Relaxed crystal structures

Cd(OH)F (P212121), relaxed in HSE06+D3:
{"group": "P2_12_12_1", "cell": {"a": 4.781, "b": 5.544, "c": 6.833}, "sites": [["Cd", "4a", 0.266, 0.017, 0.1259], ["O", "4a", 0.4892, 0.3771, 0.1217], ["F", "4a", 0.0301, 0.6508, 0.1255], ["H", "4a", 0.3275, 0.4839, 0.1178]]}

HgCd(OH)2F2 (P21), relaxed in HSE06+D3:
{"group": "P2_1", "cell": {"a": 5.676, "b": 6.869, "c": 4.833, "beta": 89.07}, "sites": [["Hg", "2a", 0.0244, 0.126, 0.0196], ["Cd", "2a", 0.4828, 0.8684, 0.5156], ["O", "2a", 0.3908, 0.1156, 0.2451], ["O", "2a", 0.115, 0.8776, 0.754], ["F", "2a", 0.6302, 0.121, 0.7761], ["F", "2a", 0.855, 0.8736, 0.3256], ["H", "2a", 0.4898, 0.1101, 0.0779], ["H", "2a", 0.0094, 0.8839, 0.5931]]}

TlCd2InO2(OH)4F2 (P1), relaxed in HSE06+D3:
{"group": "P1", "cell": {"a": 5.517, "b": 6.65, "c": 4.753, "alpha": 88.4, "beta": 87.42, "gamma": 91.1}, "sites": [["Tl", "1a", 0.01, 0.125, 0.01], ["In", "1a", 0.9768, 0.6249, 0.9851], ["Cd", "1a", 0.5193, 0.8742, 0.4814], ["Cd", "1a", 0.4675, 0.3795, 0.5157], ["O", "1a", 0.3698, 0.1306, 0.2349], ["O", "1a", 0.6324, 0.6245, 0.7759], ["O", "1a", 0.138, 0.858, 0.707], ["O", "1a", 0.8469, 0.393, 0.286], ["O", "1a", 0.8749, 0.8717, 0.2392], ["O", "1a", 0.1098, 0.377, 0.7544], ["F", "1a", 0.6358, 0.1243, 0.7714], ["F", "1a", 0.3245, 0.6289, 0.2096], ["H", "1a", 0.4793, 0.1387, 0.0678], ["H", "1a", 0.5141, 0.6305, 0.9342], ["H", "1a", 0.0417, 0.8642, 0.536], ["H", "1a", 0.9446, 0.3897, 0.4559]]}

Cd(HF)F2·H2O (Cmc21), relaxed in HSE06+D3:
{"group": "Cmc2_1", "cell": {"a": 3.825, "b": 16.8, "c": 5.419}, "sites": [["Cd", "4a", 0, 0.3028, 0], ["F", "4a", 0, 0.7895, 0.2206], ["F", "4a", 0, 0.829, 0.7408], ["F", "4a", 0, 0.9425, 0.494], ["O", "4a", 0, 0.426, 0.147], ["H", "4a", 0, 0.8931, 0.5997], ["H", "8b", 0.1989, 0.4372, 0.253]]}

Zn(HF)F2·H2O (Cmc21), relaxed in HSE06+D3:
{"group": "Cmc2_1", "cell": {"a": 3.395, "b": 17.953, "c": 4.999}, "sites": [["Zn", "4a", 0, 0.3071, 0], ["F", "4a", 0, 0.7741, 0.2292], ["F", "4a", 0, 0.8431, 0.7836], ["F", "4a", 0, 0.9506, 0.5309], ["O", "4a", 0, 0.4094, 0.1565], ["H", "4a", 0, 0.9049, 0.6499], ["H", "8b", 0.2195, 0.4265, 0.2644]]}

Cd(OH)Cl (P-3m1), relaxed in HSE06+D3:
{"group": "P-3m1", "cell": {"a": 3.643, "c": 21.259}, "sites": [["Cd", "2c", 0, 0, 0.1047], ["Cd", "2c", 0, 0, 0.359], ["O", "2d", "1/3", "2/3", 0.0558], ["O", "2d", "1/3", "2/3", 0.3105], ["H", "2d", "1/3", "2/3", 0.0105], ["H", "2d", "1/3", "2/3", 0.2655], ["Cl", "2d", "2/3", "1/3", 0.1763], ["Cl", "2d", "2/3", "1/3", 0.4304]]}

Cd(OH)Cl (P-3m1), relaxed in r2SCAN:
{"group": "P-3m1", "cell": {"a": 3.669, "c": 10.846}, "sites": [["Cd", "2c", 0, 0, 0.2079], ["O", "2d", "1/3", "2/3", 0.1116], ["H", "2d", "1/3", "2/3", 0.0226], ["Cl", "2d", "2/3", "1/3", 0.3479]]}

Cd(OH)Br (P-3m1), relaxed in r2SCAN:
{"group": "P-3m1", "cell": {"a": 3.751, "c": 11.282}, "sites": [["Cd", "2c", 0, 0, 0.1964], ["O", "2d", "1/3", "2/3", 0.1065], ["H", "2d", "1/3", "2/3", 0.0208], ["Br", "2d", "2/3", "1/3", 0.3449]]}

TlCdO(OH)2F (P21), relaxed in HSE06+D3:
{"group": "P2_1", "cell": {"a": 5.588, "b": 6.711, "c": 4.776, "beta": 87.22}, "sites": [["Tl", "2a", 0.0185, 0.125, 0.0143], ["Cd", "2a", 0.5243, 0.8771, 0.4829], ["O", "2a", 0.3747, 0.1282, 0.2339], ["O", "2a", 0.1466, 0.8758, 0.7063], ["O", "2a", 0.8824, 0.8742, 0.2446], ["F", "2a", 0.6472, 0.1266, 0.7763], ["H", "2a", 0.4844, 0.1348, 0.0687], ["H", "2a", 0.0488, 0.8773, 0.5389]]}

TlCd3O(OH)4F3 (P21), relaxed in HSE06+D3:
{"group": "P2_1", "cell": {"a": 11.13, "b": 6.759, "c": 4.78, "beta": 88.46}, "sites": [["Tl", "2a", 0.0089, 0.125, 0.0144], ["Cd", "2a", 0.2495, 0.875, 0.5127], ["Cd", "2a", 0.2453, 0.3756, 0.5124], ["Cd", "2a", 0.5085, 0.1257, 0.0157], ["O", "2a", 0.0636, 0.8766, 0.7063], ["O", "2a", 0.9382, 0.8743, 0.2416], ["O", "2a", 0.1898, 0.1234, 0.2392], ["O", "2a", 0.3137, 0.6253, 0.7673], ["O", "2a", 0.5706, 0.8772, 0.7372], ["F", "2a", 0.3268, 0.1247, 0.7821], ["F", "2a", 0.1777, 0.6276, 0.2261], ["F", "2a", 0.4296, 0.8743, 0.2837], ["H", "2a", 0.0142, 0.8778, 0.5349], ["H", "2a", 0.2458, 0.1291, 0.0786], ["H", "2a", 0.2614, 0.6233, 0.9342], ["H", "2a", 0.5191, 0.8812, 0.5764]]}

YCd(OH)3Cl2 (P21/m), relaxed in HSE06+D3:
{"group": "P2_1/m", "cell": {"a": 6.257, "b": 3.593, "c": 25.128, "beta": 83.64}, "sites": [["Y", "2e", 0.0376, 0.25, 0.1516], ["Y", "2e", 0.5637, 0.75, 0.0974], ["Cd", "2e", 0.8033, 0.75, 0.3811], ["Cd", "2e", 0.306, 0.25, 0.3765], ["Cl", "2e", 0.8621, 0.75, 0.2278], ["Cl", "2e", 0.7401, 0.25, 0.0166], ["Cl", "2e", 0.1165, 0.75, 0.4396], ["Cl", "2e", 0.6048, 0.25, 0.4409], ["O", "2e", 0.2878, 0.75, 0.1682], ["O", "2e", 0.324, 0.25, 0.0853], ["O", "2e", 0.9452, 0.75, 0.1001], ["O", "2e", 0.662, 0.25, 0.1465], ["O", "2e", 0.9864, 0.25, 0.3379], ["O", "2e", 0.4913, 0.75, 0.3348], ["H", "2e", 0.31, 0.75, 0.2054], ["H", "2e", 0.2901, 0.25, 0.0488], ["H", "2e", 0.0184, 0.75, 0.0642], ["H", "2e", 0.5978, 0.25, 0.1829], ["H", "2e", 0.982, 0.25, 0.3], ["H", "2e", 0.5433, 0.75, 0.2975]]}

Y2Cd2(OH)6Cl3F (P21/m), relaxed in HSE06+D3:
{"group": "P2_1/m", "cell": {"a": 6.427, "b": 3.498, "c": 22.616, "beta": 80.1}, "sites": [["Y", "2e", 0.0215, 0.25, 0.1699], ["Y", "2e", 0.5557, 0.75, 0.1116], ["Cd", "2e", 0.8523, 0.75, 0.385], ["Cd", "2e", 0.3381, 0.25, 0.3514], ["F", "2e", 0.872, 0.75, 0.234], ["Cl", "2e", 0.7391, 0.25, 0.0199], ["Cl", "2e", 0.1608, 0.75, 0.4364], ["Cl", "2e", 0.5941, 0.25, 0.432], ["O", "2e", 0.2665, 0.75, 0.1891], ["O", "2e", 0.3211, 0.25, 0.0963], ["O", "2e", 0.9372, 0.75, 0.1116], ["O", "2e", 0.6453, 0.25, 0.1688], ["O", "2e", -0.0001, 0.25, 0.331], ["O", "2e", 0.4512, 0.75, 0.2938], ["H", "2e", 0.307, 0.75, 0.2288], ["H", "2e", 0.3017, 0.25, 0.055], ["H", "2e", 0.0109, 0.75, 0.0706], ["H", "2e", 0.5579, 0.25, 0.2078], ["H", "2e", -0.0392, 0.25, 0.2922], ["H", "2e", 0.5989, 0.75, 0.2755]]}

Ca3Cd7(OH)10Cl10 (P2/m), relaxed in HSE06+D3:
{"group": "P2/m", "cell": {"a": 6.326, "b": 3.676, "c": 27.474, "beta": 88.44}, "sites": [["Ca", "1a", 0, 0, 0], ["Ca", "2m", 0.1727, 0, 0.1969], ["Cd", "1e", 0.5, 0.5, 0], ["Cd", "2n", 0.6725, 0.5, 0.197], ["Cd", "2m", 0.5104, 0, 0.3931], ["Cd", "2n", 0.0112, 0.5, 0.39], ["O", "2n", 0.8142, 0.5, 0.0322], ["O", "2n", 0.3552, 0.5, 0.1644], ["O", "2n", 0.9885, 0.5, 0.2318], ["O", "2n", 0.6788, 0.5, 0.3549], ["O", "2m", 0.1804, 0, 0.353], ["H", "2n", 0.7951, 0.5, 0.0671], ["H", "2n", 0.3729, 0.5, 0.1295], ["H", "2n", 0.9607, 0.5, 0.2664], ["H", "2n", 0.6557, 0.5, 0.3206], ["H", "2m", 0.216, 0, 0.3189], ["Cl", "2m", 0.3412, 0, 0.062], ["Cl", "2m", 0.8324, 0, 0.1352], ["Cl", "2m", 0.5171, 0, 0.2571], ["Cl", "2m", 0.8429, 0, 0.4456], ["Cl", "2n", 0.3341, 0.5, 0.4468]]}

Ca3Cd7(OH)10Cl10 (P3m1), relaxed in HSE06+D3:
{"group": "P3m1", "cell": {"a": 3.712, "c": 49.693}, "sites": [["Ca", "1b", "1/3", "2/3", 0], ["Cd", "1c", "2/3", "1/3", 0.0996], ["Cd", "1b", "1/3", "2/3", 0.1989], ["Ca", "1c", "2/3", "1/3", 0.3002], ["Cd", "1b", "1/3", "2/3", 0.3999], ["Cd", "1c", "2/3", "1/3", 0.4992], ["Cd", "1b", "1/3", "2/3", 0.5986], ["Ca", "1c", "2/3", "1/3", 0.6998], ["Cd", "1b", "1/3", "2/3", 0.7994], ["Cd", "1c", "2/3", "1/3", 0.8987], ["O", "1a", 0, 0, 0.0156], ["O", "1a", 0, 0, 0.1144], ["O", "1a", 0, 0, 0.2137], ["O", "1a", 0, 0, 0.3158], ["O", "1a", 0, 0, 0.4146], ["O", "1a", 0, 0, 0.5139], ["O", "1a", 0, 0, 0.6133], ["O", "1a", 0, 0, 0.7154], ["O", "1a", 0, 0, 0.8142], ["O", "1a", 0, 0, 0.9135], ["H", "1a", 0, 0, 0.0349], ["H", "1a", 0, 0, 0.1338], ["H", "1a", 0, 0, 0.2331], ["H", "1a", 0, 0, 0.3351], ["H", "1a", 0, 0, 0.434], ["H", "1a", 0, 0, 0.5334], ["H", "1a", 0, 0, 0.6327], ["H", "1a", 0, 0, 0.7347], ["H", "1a", 0, 0, 0.8336], ["H", "1a", 0, 0, 0.9329], ["Cl", "1c", "2/3", "1/3", 0.964], ["Cl", "1b", "1/3", "2/3", 0.0655], ["Cl", "1c", "2/3", "1/3", 0.1648], ["Cl", "1b", "1/3", "2/3", 0.2643], ["Cl", "1c", "2/3", "1/3", 0.3658], ["Cl", "1b", "1/3", "2/3", 0.4651], ["Cl", "1c", "2/3", "1/3", 0.5645], ["Cl", "1b", "1/3", "2/3", 0.6639], ["Cl", "1c", "2/3", "1/3", 0.7654], ["Cl", "1b", "1/3", "2/3", 0.8647]]}

Ca3Cd7(OH)10Cl10 (P21/m), relaxed in HSE06+D3:
{"group": "P2_1/m", "cell": {"a": 6.367, "b": 18.717, "c": 10.459, "beta": 89.15}, "sites": [["Ca", "2e", 0.2211, 0.25, -0.033], ["Cd", "4f", 0.2299, 0.0483, -0.0141], ["Cd", "4f", 0.2222, 0.851, -0.0209], ["Cd", "2e", 0.7334, 0.25, 0.5097], ["Ca", "4f", 0.718, 0.0507, 0.5395], ["Cd", "4f", 0.7223, 0.8477, 0.5147], ["O", "2e", 0.9227, 0.25, 0.0956], ["O", "4f", 0.9162, 0.0492, 0.0984], ["O", "4f", 0.9182, 0.855, 0.0992], ["O", "2e", 0.4237, 0.25, 0.3995], ["O", "4f", 0.4342, 0.055, 0.4038], ["O", "4f", 0.4216, 0.8439, 0.3968], ["H", "2e", 0.9318, 0.25, 0.1873], ["H", "4f", 0.9241, 0.0473, 0.1901], ["H", "4f", 0.9409, 0.864, 0.1884], ["H", "2e", 0.4313, 0.25, 0.3076], ["H", "4f", 0.459, 0.0633, 0.3142], ["H", "4f", 0.4428, 0.833, 0.3078], ["Cl", "2e", 0.6143, 0.25, 0.8591], ["Cl", "4f", 0.5944, 0.0493, 0.8586], ["Cl", "4f", 0.5853, 0.8501, 0.8634], ["Cl", "2e", 0.0904, 0.25, 0.6428], ["Cl", "4f", 0.1089, 0.0486, 0.6419], ["Cl", "4f", 0.0785, 0.8504, 0.6364]]}
